Relaxed surfaces of IPGeSn4 (I-4)

Miller indices refer to the conventional cell with roughly a = 7.7 Å, c = 7.4 Å. A slab's termination, or an adsorbate's site, needn't be the most stable one. Unless it was free, the lattice is the bulk crystal's, which may come from another functional.

A (110) slab (6 Ge, 6 I, 6 P and 24 Sn atoms), relaxed in r2SCAN with the first 20 atoms held:
42
Lattice="7.2372 0 0 0 10.9115 0 0 0 30.6473" pbc="T T F"
Sn 3.611 3.796 11.42
Sn 7.23 9.252 11.42
I 3.619 0 12.596
I 0 5.456 12.596
Sn 7.23 1.66 13.772
Sn 3.611 7.115 13.772
Sn 3.626 4.28 14.255
Sn 0.008 9.736 14.255
P 1.809 2.728 15.324
Ge 5.428 2.728 15.324
Ge 1.809 8.184 15.324
P 5.428 8.184 15.324
Sn 3.626 1.176 16.392
Sn 0.008 6.632 16.392
Sn 7.23 3.796 16.876
Sn 3.611 9.252 16.876
I 0 0 18.052
I 3.619 5.456 18.052
Sn 3.611 1.66 19.227
Sn 7.23 7.115 19.227
I 0.338 10.711 7.399
Sn 0.354 7.779 7.939
Sn 3.816 1.789 8.127
Sn 7.186 4.765 9.61
Ge 1.852 2.854 9.722
Ge 5.518 8.284 9.68
Sn 3.695 10.209 9.686
P 5.512 2.769 10.031
P 1.96 8.323 10.052
Sn 0.172 1.223 10.934
Sn 3.811 6.693 10.936
Sn 0.172 4.233 19.713
Sn 3.811 9.674 19.711
P 5.512 2.686 20.616
P 1.96 8.044 20.595
Ge 1.852 2.602 20.925
Sn 7.186 0.691 21.037
Sn 3.695 6.158 20.961
Ge 5.518 8.083 20.967
Sn 3.816 3.667 22.521
Sn 0.354 8.589 22.709
I 0.338 5.656 23.248

A (110) slab (3 Ge, 3 I, 3 P and 12 Sn atoms), relaxed in r2SCAN with the first 9 atoms held:
21
Lattice="6.5467 0 0 -2.5465 6.0312 0 0 0 29.4714" pbc="T T F"
Sn -1.168 5.107 11.42
I 2 3.016 12.596
Sn 5.159 0.911 13.772
Sn -1.562 5.388 14.255
Ge 3.273 0 15.324
P -1.273 3.016 15.324
Sn 1.024 3.672 16.392
Sn 3.379 2.092 16.876
I 0 0 18.052
I 0.313 0.135 7.537
Sn 0.322 4.542 7.972
Sn 2.531 2.639 9.606
Ge 5.199 3.154 9.667
P 3.262 0.172 10.071
Sn 5.651 0.84 10.872
Sn 0.582 3.833 19.225
Sn 3.095 2.382 19.7
P 0.86 5.986 20.628
Sn 5.963 0.419 20.958
Ge -1.212 3.006 20.954
Sn -0.882 5.214 22.52

A (100) slab (4 Ge, 4 I, 4 P and 16 Sn atoms), relaxed in r2SCAN with the first 12 atoms held:
28
Lattice="7.2372 0 0 0 7.7156 0 0 0 29.559" pbc="T T F"
Sn 3.626 5.711 12.508
I 0 0 12.851
P 1.809 3.858 12.851
Ge 5.428 3.858 12.851
Sn 3.626 2.005 13.193
Sn 7.23 4.2 14.703
Sn 3.611 7.373 14.856
Sn 0.008 1.853 16.366
Ge 1.809 0 16.708
P 5.428 0 16.708
I 3.619 3.858 16.708
Sn 0.008 5.863 17.051
Sn 3.88 6.578 7.475
Sn 7.083 2.022 8.376
Ge 1.8 0.122 8.837
I 3.61 4.117 9.054
P 5.466 0.059 9.294
Sn 0.122 6.343 10.213
Sn 3.467 0.383 10.849
Sn 7.236 3.539 10.928
Sn 3.617 0.319 18.631
Sn 7.086 3.475 18.71
Sn 3.74 5.23 19.346
P 1.847 3.799 20.265
I 7.229 7.457 20.505
Ge 5.418 3.736 20.722
Sn 3.464 1.836 21.183
Sn 0.262 4.995 22.084

A (310) slab (5 Ge, 5 I, 5 P and 20 Sn atoms), relaxed in r2SCAN with the first 12 atoms held:
35
Lattice="7.2372 0 0 -3.6186 12.1994 0 0 0 27.3386" pbc="T T F"
Sn 3.611 10.069 12.02
Sn 3.626 4.45 12.14
I 0 2.44 12.449
Sn 3.626 0.43 12.759
Sn -0.008 7.01 12.879
P -1.809 10.979 13.669
Ge 1.809 10.979 13.669
Sn 3.611 2.749 14.46
Sn 0.008 9.33 14.58
I 3.619 7.32 14.889
Sn 0.008 5.309 15.199
Sn 3.611 11.89 15.319
Sn -0.095 2.955 7.715
Sn 0.279 11.769 7.739
I 3.438 5.019 7.964
Ge 1.798 1.176 8.627
P 5.465 1.315 9.062
Sn 3.399 7.498 9.703
I 0.06 9.937 10.009
Sn -0.07 4.603 10.116
Sn 0.097 0.212 10.382
Sn 3.464 2.172 10.407
Ge 5.359 6.211 11.166
P 1.751 6.004 11.287
Ge 1.737 3.538 16.145
P 5.41 3.693 16.065
Sn -0.15 7.621 16.907
Sn 3.746 9.545 16.986
Sn 3.57 5.108 17.215
Sn -0.138 1.952 17.373
I 0.012 12.013 17.492
P 1.85 8.451 18.283
Ge -1.809 8.546 18.745
Sn 3.488 6.807 19.598
Sn 0.281 10.134 19.694

A (101) slab (3 Ge, 3 I, 3 P and 12 Sn atoms), relaxed in r2SCAN with the first 7 atoms held:
21
Lattice="6.5467 0 0 -2.0001 6.2337 0 0 0 28.8423" pbc="T T F"
I 2 3.316 12.418
Sn 5.379 1.275 13.68
P -1.273 5.704 13.738
Sn 3.025 0.087 14.829
Sn 4.984 3.621 15.297
Sn 2.613 2.446 16.424
Ge 0.727 4.245 16.377
I 4.025 6.028 7.558
P 3.164 2.343 8.378
Sn 1.928 4.424 9.041
Sn 5.568 2.994 9.204
Sn 2.751 0.792 10.368
Ge 5.295 1.066 11.074
Sn -1.496 5.306 11.084
I 6.03 0.413 17.886
P 2.762 2.721 18.996
Sn 0.711 4.386 19.019
Sn 4.835 3.497 20.37
Sn 2.637 0.638 20.533
Sn 6.352 0.091 20.803
Ge 4.592 1.51 22.228
